Relaxed structures from a DFT study of interstitial H near the interface of HfO2/SiO2 on Si(110)

They can include metastable forms and reference structures, such as a clean host or a free molecule. Learned potentials proposed many of the starting structures, and made any amorphous part.

A periodic cell (H9Hf68O260Si244, charge -1), relaxed in HSE06:
581
Lattice="10.8885 11.549 0 -10.8885 11.549 0 -0.6497 0.8591 35.8661" pbc="T T T"
Si 2.386 5.855 0.162
Si -8.336 9.845 0.245
Si 2.528 9.849 0.229
Si 2.399 17.383 0.173
Si -2.879 6.008 0.278
Si 1.159 7.906 0.335
Si -4.189 7.98 0.281
Si 6.726 7.962 0.266
Si 7.906 10.032 0.333
Si -2.861 17.53 0.327
Si 1.175 19.44 0.307
Si -2.996 10.042 0.359
Si -4.131 15.51 0.389
Si 6.769 15.507 0.353
Si 1.108 3.938 0.541
Si -4.399 11.935 0.533
Si 6.503 11.926 0.524
Si -2.789 13.598 0.548
Si 8.115 13.59 0.505
Si -8.299 13.684 0.467
Si 2.585 13.678 0.49
Si -9.646 11.764 0.551
Si 1.229 11.768 0.561
Si 1.105 15.48 0.559
Si 3.916 5.963 2.078
Si 3.926 17.503 2.086
Si -5.592 7.904 2.2
Si 5.306 7.902 2.18
Si -7.011 9.793 2.233
Si 3.886 9.794 2.204
Si -1.556 5.975 2.271
Si -0.176 7.913 2.299
Si -1.567 9.85 2.285
Si -5.551 15.616 2.293
Si 5.359 15.612 2.279
Si -1.549 17.526 2.309
Si -0.162 19.461 2.281
Si -1.554 21.399 2.264
Si -0.112 0.165 2.446
Si -1.444 2.091 2.412
Si -0.194 4.054 2.448
Si 5.184 11.747 2.401
Si -5.72 11.751 2.407
Si -1.45 13.642 2.44
Si -6.967 13.723 2.385
Si 3.938 13.722 2.389
Si -0.124 11.713 2.456
Si -0.196 15.601 2.465
Si 2.587 5.988 4.112
Si 2.592 17.532 4.117
Si -2.882 5.993 4.209
Si -4.275 7.889 4.173
Si 1.186 7.891 4.216
Si 6.614 7.893 4.161
Si -8.324 9.791 4.208
Si -2.901 9.807 4.223
Si 2.57 9.791 4.188
Si 7.997 9.805 4.205
Si -4.256 11.732 4.246
Si 6.642 11.73 4.239
Si -4.234 15.62 4.236
Si 6.662 15.616 4.23
Si -2.887 17.545 4.228
Si 1.189 19.437 4.209
Si 1.203 4.09 4.309
Si -9.644 11.731 4.309
Si 1.248 11.729 4.307
Si -8.354 13.705 4.273
Si -2.911 13.666 4.269
Si 2.544 13.702 4.276
Si 7.988 13.664 4.251
Si 1.21 15.634 4.317
Si -1.531 5.988 6.139
Si 3.911 5.98 6.091
Si -5.609 7.888 6.109
Si 5.278 7.892 6.095
Si -6.954 9.811 6.132
Si 3.934 9.813 6.121
Si 5.281 11.746 6.144
Si -5.608 15.612 6.139
Si 5.287 15.609 6.136
Si -1.53 17.535 6.148
Si 3.915 17.524 6.097
Si -0.149 19.44 6.148
Si -1.53 21.356 6.14
Si -1.523 2.129 6.175
Si -0.169 4.068 6.221
Si -0.151 7.895 6.157
Si -1.533 9.81 6.152
Si -5.613 11.747 6.152
Si -0.169 11.74 6.162
Si 10.717 11.74 6.161
Si -6.958 13.685 6.157
Si -1.525 13.676 6.183
Si 3.935 13.682 6.162
Si -0.167 15.614 6.225
Si -2.901 5.985 8.045
Si -4.281 7.89 8.043
Si 6.608 7.891 8.026
Si -9.663 11.744 8.027
Si 1.224 11.745 8.031
Si -2.903 17.534 8.045
Si 1.208 4.054 8.14
Si 2.577 5.968 8.062
Si 1.227 7.907 8.066
Si -8.306 9.823 8.067
Si -2.916 9.81 8.072
Si 2.583 9.826 8.06
Si 7.975 9.809 8.058
Si -4.26 11.753 8.069
Si 6.633 11.754 8.06
Si -8.318 13.683 8.072
Si -2.891 13.68 8.108
Si 2.573 13.681 8.079
Si 8.001 13.681 8.105
Si -4.254 15.602 8.062
Si 1.209 15.599 8.143
Si 6.636 15.601 8.063
Si 2.579 17.513 8.067
Si 1.23 19.452 8.056
Si -1.472 6.002 9.905
Si 5.244 7.892 9.946
Si -0.192 11.73 9.87
Si -1.472 17.549 9.9
Si -0.188 23.28 9.866
Si -1.48 2.127 10.013
Si 3.913 5.937 10.027
Si -5.642 7.887 9.967
Si -0.138 7.923 9.975
Si -6.982 9.826 10.033
Si -1.54 9.819 9.984
Si 3.907 9.831 10.025
Si -5.627 11.754 9.979
Si 5.267 11.757 9.97
Si -6.998 13.689 10.018
Si -1.487 13.672 10.014
Si 3.89 13.688 10.03
Si -5.586 15.58 10.001
Si 5.305 15.58 10.005
Si 3.911 17.483 10.036
Si -0.137 19.469 9.961
Si -1.534 21.368 9.966
Si -0.159 4.077 10.073
Si -0.163 15.621 10.07
Si -9.762 11.734 11.749
Si -2.798 6.007 11.795
Si -4.189 7.882 11.799
Si 6.704 7.889 11.767
Si 1.114 11.732 11.758
Si 6.675 11.776 11.835
Si -8.519 13.722 11.845
Si -4.032 15.573 11.791
Si 6.859 15.579 11.795
Si -2.809 17.554 11.78
Si 1.239 7.873 11.887
Si -2.862 9.827 11.946
Si 8.039 9.831 11.927
Si -4.23 11.768 11.856
Si 2.364 13.718 11.861
Si 1.237 19.419 11.873
Si 2.544 5.948 11.982
Si -8.367 9.842 11.971
Si 2.517 9.848 11.963
Si -2.788 13.603 11.973
Si 8.11 13.614 11.976
Si 2.541 17.493 11.991
Si 1.032 4.075 12.129
Si 1.025 15.621 12.125
Si -5.515 15.658 13.512
Si 5.376 15.662 13.517
Si -5.74 11.982 13.614
Si 5.161 11.994 13.582
Si -7.048 13.897 13.588
Si 3.845 13.902 13.598
Si -5.496 8.009 13.711
Si 5.39 8.026 13.668
Si 4.102 9.937 13.726
Si -0.145 11.696 13.707
Si -0.127 23.275 13.695
Si -1.606 6.001 13.799
Si 4.081 6.02 13.784
Si -0.081 7.793 13.8
Si -6.793 9.918 13.754
Si -1.625 17.547 13.781
Si 4.073 17.561 13.802
Si -0.093 19.333 13.774
Si -1.398 21.253 13.835
Si -1.424 9.679 13.859
Si -1.666 1.908 14.111
Si -1.674 13.439 14.101
Si -0.472 15.539 14.126
Si -0.449 4 14.15
O 1.223 11.824 14.668
O -9.651 11.888 14.661
H 5.896 12.227 14.825
H -2.602 6.203 14.888
O 6.36 8.38 14.942
H -5.015 12.225 14.862
H -2.619 17.757 14.87
O -4.549 8.325 15.013
O 3.318 14.335 15.13
O -7.598 14.35 15.106
O 0.815 7.833 15.207
O -5.256 15.518 15.177
O 5.651 15.517 15.178
O 0.823 19.327 15.17
O 3.513 5.491 15.268
O -2.149 9.3 15.295
O 3.521 17.022 15.287
O -2.15 20.927 15.268
O -7.061 9.693 15.371
O 3.882 9.727 15.354
O -2.646 13.019 15.386
O 8.257 13.042 15.405
O 0.195 15.78 15.636
O 0.222 4.25 15.661
Si -6.779 15.598 15.825
Si 4.136 15.587 15.848
Si 7.264 9.273 15.934
Si -3.617 9.213 15.99
O -4.021 10.785 16.124
O 6.845 10.835 16.129
Si -9.634 11.53 16.226
Si 1.263 11.544 16.247
O 0.437 21.69 16.315
O 0.43 10.17 16.44
Si 0.907 20.161 16.542
Si 0.933 8.638 16.596
Si -3.249 12.129 16.631
Si 7.638 12.165 16.65
Si -7.465 9.886 16.905
Si 3.467 9.924 16.881
O -8.202 11.332 16.931
O 2.717 11.359 16.909
O -10.391 12.672 17.014
O 0.564 12.75 16.99
Si -0.167 4.501 17.202
O 2.446 8.69 17.162
Si -0.203 16.051 17.169
O 2.389 20.209 17.184
O 7.171 8.526 17.342
O -1.577 16.904 17.317
O -1.518 5.388 17.369
O -3.697 8.506 17.419
O -6.842 15.485 17.408
O 4.101 15.486 17.431
O -4.336 12.967 17.514
O -2.059 11.668 17.625
O 8.81 11.655 17.641
O 6.596 13.028 17.564
O -0.094 19.603 17.647
O 0.011 8.02 17.735
O -0.495 3.145 18.006
O 1.016 5.24 18.019
O -0.49 14.713 18.018
O 0.957 16.846 17.954
O -6.386 9.889 18.101
O 4.541 9.941 18.09
Si 0.471 1.926 18.389
Si 0.525 13.527 18.383
O -3.885 17.482 18.615
Si -2.225 5.785 18.748
O -3.814 5.93 18.746
Si -2.3 17.321 18.68
O -8.959 13.865 18.981
O 1.964 13.956 18.991
Si -4.357 13.391 19.086
O -1.929 18.893 19.122
O -1.865 7.36 19.181
Si 6.571 13.411 19.152
Hf -4.061 19.516 19.175
Si -0.428 19.554 19.203
Hf -3.963 7.998 19.306
Si -0.361 8.012 19.288
O -3.619 14.788 19.279
Hf -7.24 15.263 19.322
O 7.348 14.774 19.414
Hf 3.711 15.351 19.364
Hf 9.124 11.138 19.502
Hf -1.687 11.164 19.485
O -0.108 1.025 19.641
Si 1.221 5.503 19.628
O 4.748 7.923 19.645
Si 4.233 9.506 19.646
O -0.027 12.584 19.611
Si 1.201 17.087 19.557
O -6.058 7.933 19.748
Si -6.608 9.503 19.682
O -5.871 13.615 19.729
O 2.782 17.1 19.74
O 2.811 5.554 19.821
O 5.061 13.658 19.778
O 7.722 9.643 19.873
O -3.074 9.7 19.905
O 0.584 6.948 20.04
O -0.439 9.462 19.995
O 7.299 12.192 19.993
O -3.542 12.254 19.953
O 0.573 18.547 19.952
O -0.517 20.98 19.963
O -1.838 5.01 20.11
O 2.749 9.85 20.111
O -1.941 16.579 20.072
O -8.096 9.779 20.188
O 0.576 4.3 20.486
O 0.507 15.961 20.474
O -5.897 16.34 20.489
O 5.048 16.46 20.553
O 5.264 10.122 20.725
O -5.549 10.2 20.671
Hf -3.924 16.132 20.705
Hf -3.854 4.656 20.782
O -4.218 18.293 20.993
O -4.091 6.849 21.131
Hf -9.306 13.055 21.073
Hf 1.658 13.058 21.052
O -7.906 14.52 21.108
O 3.042 14.55 21.122
Hf 4.445 6.651 21.404
O 9.045 11.257 21.541
O -1.756 11.377 21.509
Hf -6.214 6.755 21.557
Hf 6.929 10.77 21.617
Hf -3.912 10.916 21.598
O -7.747 12.066 21.782
O 3.208 12.069 21.785
Hf -0.815 16.385 21.933
Hf -0.798 4.584 21.956
O 3.053 7.976 21.985
O -10.176 11.213 21.997
O 0.762 11.257 21.983
Hf -6.319 13.692 21.972
Hf 4.631 13.697 21.973
O -4.51 14.627 22.032
O -1.346 7.574 22.142
Hf 2.478 10.03 22.123
O 6.409 14.673 22.106
O -1.359 18.883 22.094
Hf -8.408 10.043 22.167
O 3.278 19.617 22.215
Hf -0.899 20.922 22.215
Hf -0.882 9.525 22.284
O -2.753 5.098 22.509
O -2.889 16.593 22.521
O -3.06 9.438 22.636
O -5.293 12.047 22.609
O 5.677 12.036 22.605
O -3.067 20.723 22.568
O 0.976 2.187 22.827
O -1.489 2.828 22.756
O 3.372 5.583 22.783
O 1.039 13.752 22.788
O -1.411 14.574 22.753
O 3.505 17.193 22.843
Hf -3.208 18.663 22.819
O 0.504 5.569 22.935
O 0.963 20.28 22.863
O 0.961 8.834 22.965
O 0.612 17.13 22.969
Hf -2.968 7.199 23.144
O 5.575 7.397 23.086
Hf 10.131 12.388 23.248
Hf -0.734 12.53 23.204
O -5.128 7.409 23.251
Hf 1.742 7.001 23.434
Hf 1.851 18.533 23.496
O 3.763 10.014 23.733
O -2.719 12.548 23.678
O -7.157 14.437 23.725
Hf -3.316 14.514 23.716
O 3.787 14.475 23.718
O -7.185 10.103 23.824
Hf 7.556 14.407 23.83
O 8.216 12.434 23.907
O -1.069 21.978 23.873
O -0.955 10.622 23.964
Hf 4.915 11.66 24.529
O 6.042 16.11 24.521
O -4.951 16.246 24.458
Hf -6.92 16.419 24.542
Hf -6.076 8.55 24.596
Hf 4.857 8.495 24.616
O 6.263 10.114 24.561
O -4.715 10.187 24.571
Hf -5.968 11.763 24.568
Hf 4.088 16.38 24.56
Hf 1.91 13.908 24.71
O -2.556 18.26 24.748
O -2.311 6.061 24.813
O 3.303 7.117 24.801
O -2.209 8.467 24.805
O 6.035 13.358 24.835
O -4.826 13.451 24.789
Hf -9.009 13.856 24.758
O 3.364 18.671 24.936
O -10.686 12.658 25.009
O 0.143 12.876 24.989
Hf -2.721 10.424 25.101
O 3.081 12.341 25.189
O 2.131 15.884 25.247
O 2.055 4.276 25.284
O 0.624 6.752 25.333
O -7.778 12.353 25.292
Hf 8.27 10.524 25.373
O 0.724 18.38 25.359
O -2.958 15.089 25.639
O -2.947 3.318 25.763
O -4.925 6.976 26.007
Hf -3.761 17.012 26.011
O -5.054 18.633 25.977
O -1.225 20.72 25.99
Hf -3.681 5.301 26.115
Hf -1.15 7.311 26.072
Hf -1.074 18.857 26.116
O -1.982 11.831 26.291
H -0.214 9.098 26.368
O 8.919 11.97 26.474
O -6.285 9.196 26.575
O 4.49 9.235 26.562
O -5.614 11.796 26.628
O 5.145 11.754 26.578
O 3.84 5.431 26.654
Hf -4.471 13.93 26.727
O 3.958 16.909 26.67
Hf 1.673 5.697 26.832
O 1.623 13.645 26.839
Hf 6.425 13.739 26.795
Hf 1.801 17.241 26.813
O -3.431 9.761 26.924
Hf -0.167 12.056 26.946
O -9.304 13.571 26.899
O 7.322 9.87 27.024
Hf -10.979 12.029 27.066
O -6.494 14.111 27.22
O 1.67 10.866 27.301
O 4.405 14.051 27.251
O -2.313 17.691 27.327
O -2.332 6.195 27.404
Hf -6.332 7.302 27.423
Hf 4.424 7.363 27.44
O -9.127 10.799 27.38
Hf -7.623 12.321 27.43
Hf 3.179 12.321 27.365
O -4.692 15.853 27.398
O 2.423 7.561 27.543
O 6.296 15.637 27.541
O 0.154 16.254 27.536
O 0.103 4.596 27.58
O 2.515 19.077 27.629
Hf -5.022 10.185 27.857
Hf 5.704 10.259 27.905
O -0.083 7.26 27.959
O -0.097 18.954 27.98
Hf 1.017 9.024 28.107
Hf 1.167 20.553 28.28
O -0.485 13.331 28.353
Hf 4.407 15.698 28.429
Hf -6.526 15.76 28.415
O -0.425 1.709 28.505
O 2.423 4.554 28.483
O -0.559 10.457 28.452
O 6.756 12.68 28.453
O -4.027 13.214 28.477
O 2.459 16.085 28.459
O -0.466 21.97 28.511
Hf 1.013 14.578 28.628
Hf 1.02 3.02 28.694
O -5.428 8.487 28.902
O 5.329 8.533 28.895
Hf -1.113 5.659 28.99
O -6.546 11.411 28.999
O 4.181 11.394 28.981
Hf -1.124 17.199 28.962
O -6.018 17.638 29.019
O 4.956 17.583 29.003
O -8.254 13.343 29.261
O 2.559 13.354 29.252
O -2.93 11.25 29.582
O -2.648 4.617 29.742
O -2.628 16.113 29.687
Si -1.446 10.614 29.793
O 8.122 11.155 29.887
Si -3.58 12.702 29.925
Si -1.257 22.154 29.924
O 1.625 8.912 29.98
Si 7.271 12.525 29.982
O 0.187 15.85 30.106
O 1.781 20.497 30.089
O 0.183 4.298 30.151
O -1.769 9.146 30.285
O 4.661 14.776 30.322
O -6.235 14.855 30.313
Hf 4.037 12.635 30.547
O 8.218 13.702 30.511
O -1.386 20.691 30.509
Hf -5.501 7.194 30.608
Hf 5.354 7.268 30.593
Hf -6.778 12.662 30.563
O -2.519 13.693 30.606
O -1.214 18.226 30.648
O -1.147 6.734 30.665
O -0.595 11.473 30.856
O 5.963 12.341 30.899
O -4.851 12.492 30.884
O -3.661 19.253 30.915
O -0.326 23.061 30.875
Si -2.758 3.683 31.035
Si -2.704 15.247 31.036
O -3.664 7.495 31.116
Si -2.109 7.888 31.212
Si -2.093 19.44 31.215
O 3.907 8.374 31.277
O -6.868 8.357 31.368
Si 2.308 8.465 31.381
Si 2.431 20.012 31.5
O 0.397 13.823 31.642
O 0.485 2.309 31.712
Si 0.032 3.87 31.717
Si 0.049 15.412 31.675
Si -5.679 15.604 31.693
Si 5.174 15.554 31.705
O 4.832 17.104 31.659
O -5.968 17.166 31.685
O -4.088 15.396 31.842
O 1.745 7.02 31.873
O 6.766 15.388 31.879
O 1.809 18.577 31.919
O -1.534 3.97 32.086
O -7.565 11.766 32.132
O 3.216 11.768 32.1
Si -0.291 12.421 32.109
O -1.5 15.605 32.083
Si -11.039 12.434 32.166
O 1.941 9.483 32.578
O 1.101 16.182 32.633
O 1.04 4.668 32.691
O -1.859 8.378 32.739
O 2.051 21.041 32.676
O -6.448 14.706 32.83
O 4.401 14.661 32.837
O -2.003 19.753 32.803
O 9.318 12.623 32.921
O -1.651 12.666 32.946
Si 2.209 10.983 33.087
O 0.778 11.721 33.079
Si 1.254 6.211 33.164
Si -8.558 11.006 33.151
O -9.983 11.761 33.169
Si 1.293 17.71 33.167
O -0.197 6.646 33.7
O -0.171 18.137 33.667
Si -1.322 7.714 34.083
Si -1.316 19.162 34.107
O 2.252 6.428 34.453
Si -1.933 12.71 34.522
Si 8.969 12.687 34.491
Si -6.521 14.638 34.451
Si 4.347 14.612 34.458
O 2.27 17.917 34.471
O -8.094 10.907 34.718
O 2.683 10.888 34.652
O -2.504 6.931 34.862
H 5.18 8.78 34.938
O -2.708 11.341 34.934
O 8.179 11.324 34.894
O 8.147 14.026 34.909
O -8.062 14.635 34.939
H -5.741 8.811 34.958
O -0.657 8.848 35.026
O 5.029 13.243 35.014
O -5.842 13.268 35.009
O -2.745 14.047 34.958
O 2.811 14.621 34.955
O -5.766 15.98 34.981
O 5.113 15.956 34.969
O -2.42 18.359 34.968
O -0.632 20.343 34.986
O -0.515 1.249 35.242
O -0.505 12.817 35.231
H -0.499 4.618 35.281
H -0.487 16.153 35.289
